Relaxed structures: Au(111) on Li2CO3(001) (zabuyelite structure)

The metal film is strained to fit the substrate, and the learned potential PET-MAD placed it. DFT then relaxed the substrate's upper half and the film's two nearest planes, with the rest of the film rigid.

The interface (56 Au, 20 C, 40 Li and 60 O atoms), relaxed in r2SCAN+rVV10:
176
Lattice="4.8379 0 0 1.7964 21.2962 0 0 0 29.9588" pbc="T T F"
Li 3.178 2.327 5.521
O 2.502 4.049 5.5
Li 0.635 6.586 5.521
O 4.796 8.308 5.5
Li 2.929 10.845 5.521
O 2.253 12.568 5.5
Li 5.223 15.104 5.521
O 4.547 16.827 5.5
Li 2.68 19.363 5.521
O 2.004 21.086 5.5
C 0.791 0.899 5.733
O 4.988 2.003 5.687
C 3.085 5.158 5.733
O 2.445 6.263 5.687
C 5.38 9.418 5.733
O 4.739 10.522 5.687
C 2.836 13.677 5.733
O 2.196 14.781 5.687
C 5.131 17.936 5.733
O 4.49 19.04 5.687
O 2.057 0.909 6.04
O 4.351 5.168 6.04
O 1.808 9.427 6.04
O 4.103 13.687 6.04
O 1.559 17.946 6.04
Li 0.763 3.711 6.153
Li 3.058 7.97 6.153
Li 5.352 12.229 6.153
Li 2.809 16.488 6.153
Li 5.103 20.748 6.153
Li 2.318 1.071 8.017
Li 4.613 5.331 8.017
Li 2.069 9.59 8.017
Li 4.364 13.849 8.017
Li 1.82 18.108 8.017
O 1.046 3.892 8.146
O 3.341 8.151 8.146
O 5.635 12.41 8.146
O 3.092 16.669 8.146
O 5.386 20.928 8.146
O 2.955 2.788 8.451
C 2.296 3.88 8.468
O 5.249 7.048 8.451
C 4.591 8.139 8.468
O 2.706 11.307 8.451
C 2.047 12.398 8.468
O 5 15.566 8.451
C 4.342 16.657 8.468
O 2.457 19.825 8.451
C 1.798 20.916 8.468
O 0.584 0.723 8.811
O 2.879 4.982 8.811
O 5.173 9.242 8.811
O 2.63 13.501 8.811
O 4.924 17.76 8.811
Li 4.756 2.534 8.936
Li 2.212 6.793 8.936
Li 4.507 11.053 8.936
Li 1.963 15.312 8.936
Li 4.258 19.571 8.936
Li 0.947 0.875 10.771
Li 3.252 5.135 10.762
Li 5.55 9.401 10.758
Li 2.998 13.664 10.762
Li 5.283 17.919 10.77
O 0.287 2.686 10.918
O 2.587 6.941 10.905
O 4.874 11.208 10.893
O 2.322 15.474 10.901
O 4.615 19.73 10.918
O 5.053 4.885 11.243
C 3.173 8.049 11.23
O 2.519 9.142 11.223
C 5.458 12.313 11.227
O 4.802 13.406 11.233
C 2.902 16.577 11.246
O 2.744 0.63 11.268
C 0.87 3.793 11.25
O 2.245 17.669 11.253
C 5.197 20.834 11.262
O 1.87 12.301 11.55
O 2.118 3.784 11.585
O 4.423 8.038 11.557
O 4.149 16.566 11.582
O 6.445 20.823 11.598
Li 3.387 2.34 11.723
Li 0.853 6.594 11.702
Li 3.14 10.855 11.682
Li 5.422 15.118 11.701
Li 2.877 19.375 11.729
Li 4.729 8.251 13.531
Li 2.168 12.495 13.529
Li 2.416 4.002 13.571
Li 4.431 16.753 13.577
Li 1.892 21.027 13.593
O 3.652 2.528 13.714
O 1.136 6.781 13.685
O 3.421 11.031 13.654
O 5.684 15.29 13.676
O 3.131 19.555 13.718
C 4.914 2.546 14.021
C 2.398 6.804 13.993
O 5.34 9.956 14.008
C 4.685 11.053 13.954
O 2.766 14.21 13.998
C 2.108 15.304 13.979
C 4.392 19.569 14.024
O 0.714 1.439 14.112
O 3.039 5.7 14.095
O 5.039 18.467 14.083
O 0.667 3.66 14.226
O 2.985 7.921 14.183
O 5.261 12.169 14.184
O 2.68 16.417 14.25
Li 2.311 9.651 14.307
Li 4.574 13.889 14.3
O 4.976 20.684 14.26
Li 2.536 1.143 14.384
Li 4.858 5.411 14.373
Li 2.018 18.16 14.386
Au 0.674 1.179 17.127
Au 3.203 2.697 17.143
Au 0.92 4.238 17.128
Au 3.451 5.737 17.135
Au 1.143 7.255 17.149
Au 3.711 8.798 17.124
Au 1.426 10.31 17.146
Au 1.703 13.368 17.128
Au 1.98 16.419 17.147
Au 4.526 17.928 17.126
Au 2.233 19.445 17.147
Au 4.782 20.978 17.136
Au 3.972 11.835 17.157
Au 4.264 14.885 17.155
Au 2.392 1.239 19.507
Au 4.943 2.765 19.497
Au 2.643 4.281 19.508
Au 5.187 5.796 19.508
Au 2.902 7.326 19.498
Au 5.446 8.845 19.507
Au 3.161 10.365 19.506
Au 5.714 11.897 19.504
Au 3.424 13.417 19.51
Au 5.982 14.942 19.503
Au 3.688 16.466 19.509
Au 6.232 17.982 19.509
Au 3.948 19.505 19.5
Au 6.486 21.022 19.509
Au 4.136 1.28 21.851
Au 1.845 2.801 21.851
Au 4.392 4.322 21.851
Au 2.102 5.843 21.851
Au 4.649 7.364 21.851
Au 2.358 8.885 21.851
Au 4.906 10.407 21.851
Au 2.615 11.928 21.851
Au 5.162 13.449 21.851
Au 2.872 14.97 21.851
Au 5.419 16.491 21.851
Au 3.128 18.012 21.851
Au 5.675 19.534 21.851
Au 3.385 21.055 21.851
Au 0.91 1.28 24.219
Au 3.458 2.801 24.219
Au 1.167 4.322 24.219
Au 3.714 5.843 24.219
Au 1.424 7.364 24.219
Au 3.971 8.885 24.219
Au 1.68 10.407 24.219
Au 4.228 11.928 24.219
Au 1.937 13.449 24.219
Au 4.484 14.97 24.219
Au 2.194 16.491 24.219
Au 4.741 18.012 24.219
Au 2.45 19.534 24.219
Au 4.997 21.055 24.219

The substrate's slab alone (20 C, 40 Li and 60 O atoms), relaxed in r2SCAN+rVV10:
120
Lattice="4.8379 0 0 1.7964 21.2962 0 0 0 29.9588" pbc="T T F"
Li 3.178 2.327 5.521
O 2.502 4.049 5.5
Li 0.635 6.586 5.521
O 4.796 8.308 5.5
Li 2.929 10.845 5.521
O 2.253 12.568 5.5
Li 5.223 15.104 5.521
O 4.547 16.827 5.5
Li 2.68 19.363 5.521
O 2.004 21.086 5.5
C 0.791 0.899 5.733
O 4.988 2.003 5.687
C 3.085 5.158 5.733
O 2.445 6.263 5.687
C 5.38 9.418 5.733
O 4.739 10.522 5.687
C 2.836 13.677 5.733
O 2.196 14.781 5.687
C 5.131 17.936 5.733
O 4.49 19.04 5.687
O 2.057 0.909 6.04
O 4.351 5.168 6.04
O 1.808 9.427 6.04
O 4.103 13.687 6.04
O 1.559 17.946 6.04
Li 0.763 3.711 6.153
Li 3.058 7.97 6.153
Li 5.352 12.229 6.153
Li 2.809 16.488 6.153
Li 5.103 20.748 6.153
Li 2.318 1.071 8.017
Li 4.613 5.331 8.017
Li 2.069 9.59 8.017
Li 4.364 13.849 8.017
Li 1.82 18.108 8.017
O 1.046 3.892 8.146
O 3.341 8.151 8.146
O 5.635 12.41 8.146
O 3.092 16.669 8.146
O 5.386 20.928 8.146
O 2.955 2.788 8.451
C 2.296 3.88 8.468
O 5.249 7.048 8.451
C 4.591 8.139 8.468
O 2.706 11.307 8.451
C 2.047 12.398 8.468
O 5 15.566 8.451
C 4.342 16.657 8.468
O 2.457 19.825 8.451
C 1.798 20.916 8.468
O 0.584 0.723 8.811
O 2.879 4.982 8.811
O 5.173 9.242 8.811
O 2.63 13.501 8.811
O 4.924 17.76 8.811
Li 4.756 2.534 8.936
Li 2.212 6.793 8.936
Li 4.507 11.053 8.936
Li 1.963 15.312 8.936
Li 4.258 19.571 8.936
Li 0.948 0.884 10.765
Li 3.245 5.144 10.763
Li 5.541 9.406 10.764
Li 2.997 13.668 10.764
Li 5.288 17.925 10.764
O 0.28 2.693 10.9
O 2.575 6.952 10.897
O 4.87 11.215 10.892
O 2.325 15.476 10.894
O 4.617 19.733 10.899
C 0.863 3.797 11.241
C 3.16 8.056 11.236
C 5.454 12.318 11.234
C 2.907 16.579 11.238
C 5.2 20.836 11.244
O 2.745 0.631 11.263
O 5.042 4.888 11.257
O 2.502 9.147 11.255
O 4.795 13.409 11.256
O 2.248 17.669 11.257
O 1.867 12.305 11.549
O 2.113 3.787 11.563
O 4.411 8.044 11.552
O 4.157 16.567 11.562
O 6.45 20.825 11.568
Li 3.386 2.346 11.7
Li 0.845 6.604 11.691
Li 3.139 10.866 11.683
Li 5.432 15.127 11.69
Li 2.887 19.383 11.702
Li 4.704 8.236 13.539
Li 2.159 12.495 13.537
Li 2.404 3.978 13.551
Li 4.446 16.754 13.551
Li 1.901 21.014 13.557
O 3.654 2.517 13.678
O 1.117 6.776 13.671
O 3.412 11.038 13.66
O 5.702 15.298 13.665
O 3.154 19.554 13.678
C 4.918 2.527 13.992
O 3.018 5.68 14.046
C 2.381 6.786 13.982
O 5.317 9.942 14.013
C 4.677 11.046 13.968
O 2.771 14.202 14.01
C 2.129 15.306 13.977
O 5.058 18.459 14.044
C 4.418 19.563 13.994
O 0.717 1.421 14.054
Li 2.532 1.107 14.24
O 0.666 3.636 14.218
Li 4.832 5.367 14.232
O 2.968 7.896 14.202
Li 2.291 9.623 14.199
O 5.262 12.154 14.204
Li 4.583 13.88 14.199
O 2.71 16.413 14.23
Li 2.034 18.143 14.244
O 5.001 20.672 14.232

The strained film alone (56 Au atoms), relaxed in r2SCAN+rVV10:
56
Lattice="4.8379 0 0 1.7964 21.2962 0 0 0 29.9588" pbc="T T F"
Au 0.674 1.179 17.127
Au 3.203 2.697 17.143
Au 0.92 4.238 17.128
Au 3.451 5.737 17.135
Au 1.143 7.255 17.149
Au 3.711 8.798 17.124
Au 1.426 10.31 17.146
Au 1.703 13.368 17.128
Au 1.98 16.419 17.147
Au 4.526 17.928 17.126
Au 2.233 19.445 17.147
Au 4.782 20.978 17.136
Au 3.972 11.835 17.157
Au 4.264 14.885 17.155
Au 2.392 1.239 19.507
Au 4.943 2.765 19.497
Au 2.643 4.281 19.508
Au 5.187 5.796 19.508
Au 2.902 7.326 19.498
Au 5.446 8.845 19.507
Au 3.161 10.365 19.506
Au 5.714 11.897 19.504
Au 3.424 13.417 19.51
Au 5.982 14.942 19.503
Au 3.688 16.466 19.509
Au 6.232 17.982 19.509
Au 3.948 19.505 19.5
Au 6.486 21.022 19.509
Au 4.136 1.28 21.851
Au 1.845 2.801 21.851
Au 4.392 4.322 21.851
Au 2.102 5.843 21.851
Au 4.649 7.364 21.851
Au 2.358 8.885 21.851
Au 4.906 10.407 21.851
Au 2.615 11.928 21.851
Au 5.162 13.449 21.851
Au 2.872 14.97 21.851
Au 5.419 16.491 21.851
Au 3.128 18.012 21.851
Au 5.675 19.534 21.851
Au 3.385 21.055 21.851
Au 0.91 1.28 24.219
Au 3.458 2.801 24.219
Au 1.167 4.322 24.219
Au 3.714 5.843 24.219
Au 1.424 7.364 24.219
Au 3.971 8.885 24.219
Au 1.68 10.407 24.219
Au 4.228 11.928 24.219
Au 1.937 13.449 24.219
Au 4.484 14.97 24.219
Au 2.194 16.491 24.219
Au 4.741 18.012 24.219
Au 2.45 19.534 24.219
Au 4.997 21.055 24.219

The substrate's slab alone (20 C, 40 Li and 60 O atoms), relaxed in r2SCAN+rVV10:
120
Lattice="4.8379 0 0 1.7964 21.2962 0 0 0 29.9588" pbc="T T F"
Li 3.178 2.327 5.521
O 2.502 4.049 5.5
Li 0.635 6.586 5.521
O 4.796 8.308 5.5
Li 2.929 10.845 5.521
O 2.253 12.568 5.5
Li 5.223 15.104 5.521
O 4.547 16.827 5.5
Li 2.68 19.363 5.521
O 2.004 21.086 5.5
C 0.791 0.899 5.733
O 4.988 2.003 5.687
C 3.085 5.158 5.733
O 2.445 6.263 5.687
C 5.38 9.418 5.733
O 4.739 10.522 5.687
C 2.836 13.677 5.733
O 2.196 14.781 5.687
C 5.131 17.936 5.733
O 4.49 19.04 5.687
O 2.057 0.909 6.04
O 4.351 5.168 6.04
O 1.808 9.427 6.04
O 4.103 13.687 6.04
O 1.559 17.946 6.04
Li 0.763 3.711 6.153
Li 3.058 7.97 6.153
Li 5.352 12.229 6.153
Li 2.809 16.488 6.153
Li 5.103 20.748 6.153
Li 2.318 1.071 8.017
Li 4.613 5.331 8.017
Li 2.069 9.59 8.017
Li 4.364 13.849 8.017
Li 1.82 18.108 8.017
O 1.046 3.892 8.146
O 3.341 8.151 8.146
O 5.635 12.41 8.146
O 3.092 16.669 8.146
O 5.386 20.928 8.146
O 2.955 2.788 8.451
C 2.296 3.88 8.468
O 5.249 7.048 8.451
C 4.591 8.139 8.468
O 2.706 11.307 8.451
C 2.047 12.398 8.468
O 5 15.566 8.451
C 4.342 16.657 8.468
O 2.457 19.825 8.451
C 1.798 20.916 8.468
O 0.584 0.723 8.811
O 2.879 4.982 8.811
O 5.173 9.242 8.811
O 2.63 13.501 8.811
O 4.924 17.76 8.811
Li 4.756 2.534 8.936
Li 2.212 6.793 8.936
Li 4.507 11.053 8.936
Li 1.963 15.312 8.936
Li 4.258 19.571 8.936
Li 0.983 0.893 10.752
Li 3.278 5.152 10.752
Li 5.572 9.411 10.752
Li 3.029 13.671 10.752
Li 5.323 17.93 10.752
O 0.317 2.704 10.878
O 2.611 6.963 10.878
O 4.905 11.223 10.878
O 2.362 15.482 10.878
O 4.656 19.741 10.878
O 2.785 0.639 11.237
C 0.9 3.807 11.22
O 5.079 4.898 11.237
C 3.194 8.066 11.22
O 2.536 9.158 11.237
C 5.489 12.325 11.22
O 4.83 13.417 11.237
C 2.945 16.584 11.22
O 2.287 17.676 11.237
C 5.239 20.843 11.22
O 2.149 3.794 11.544
O 4.444 8.053 11.544
O 1.9 12.313 11.544
O 4.195 16.572 11.544
O 6.489 20.831 11.544
Li 3.422 2.356 11.673
Li 0.879 6.615 11.673
Li 3.173 10.874 11.673
Li 5.468 15.133 11.673
Li 2.924 19.392 11.673
Li 2.436 3.979 13.531
Li 4.73 8.238 13.531
Li 2.187 12.497 13.531
Li 4.481 16.756 13.531
Li 1.937 21.015 13.531
O 3.689 2.522 13.643
O 1.145 6.782 13.643
O 3.44 11.041 13.643
O 5.734 15.3 13.643
O 3.191 19.559 13.643
O 0.757 1.427 13.995
C 4.954 2.532 13.953
O 3.052 5.686 13.995
C 2.41 6.791 13.953
O 5.346 9.946 13.995
C 4.705 11.05 13.953
O 2.803 14.205 13.995
C 2.161 15.309 13.953
O 5.097 18.464 13.995
C 4.455 19.569 13.953
Li 2.567 1.105 14.166
O 0.699 3.641 14.193
Li 4.861 5.364 14.166
O 2.993 7.9 14.193
Li 2.318 9.623 14.166
O 5.288 12.159 14.193
Li 4.612 13.883 14.166
O 2.744 16.418 14.193
Li 2.068 18.142 14.166
O 5.039 20.678 14.193

The strained film alone (56 Au atoms), relaxed in r2SCAN+rVV10:
56
Lattice="4.8379 0 0 1.7964 21.2962 0 0 0 29.9588" pbc="T T F"
Au 0.668 1.084 16.5
Au 3.215 2.606 16.5
Au 0.924 4.127 16.5
Au 3.472 5.648 16.5
Au 1.181 7.169 16.5
Au 3.728 8.69 16.5
Au 1.438 10.211 16.5
Au 3.985 11.733 16.5
Au 1.694 13.254 16.5
Au 4.241 14.775 16.5
Au 1.951 16.296 16.5
Au 4.498 17.817 16.5
Au 2.207 19.338 16.5
Au 4.755 20.86 16.5
Au 2.355 1.143 18.868
Au 4.903 2.664 18.868
Au 2.612 4.185 18.868
Au 5.159 5.706 18.868
Au 2.869 7.228 18.868
Au 5.416 8.749 18.868
Au 3.125 10.27 18.868
Au 5.673 11.791 18.868
Au 3.382 13.312 18.868
Au 5.929 14.833 18.868
Au 3.639 16.355 18.868
Au 6.186 17.876 18.868
Au 3.895 19.397 18.868
Au 6.443 20.918 18.868
Au 4.034 1.184 21.206
Au 1.744 2.705 21.206
Au 4.291 4.227 21.206
Au 2 5.748 21.206
Au 4.548 7.269 21.206
Au 2.257 8.79 21.206
Au 4.804 10.311 21.206
Au 2.514 11.832 21.206
Au 5.061 13.354 21.206
Au 2.77 14.875 21.206
Au 5.318 16.396 21.206
Au 3.027 17.917 21.206
Au 5.574 19.438 21.206
Au 3.283 20.959 21.206
Au 0.809 1.184 23.573
Au 3.356 2.706 23.573
Au 1.066 4.227 23.573
Au 3.613 5.748 23.573
Au 1.322 7.269 23.573
Au 3.87 8.79 23.573
Au 1.579 10.311 23.573
Au 4.126 11.832 23.573
Au 1.836 13.354 23.573
Au 4.383 14.875 23.573
Au 2.092 16.396 23.573
Au 4.64 17.917 23.573
Au 2.349 19.438 23.573
Au 4.896 20.959 23.573
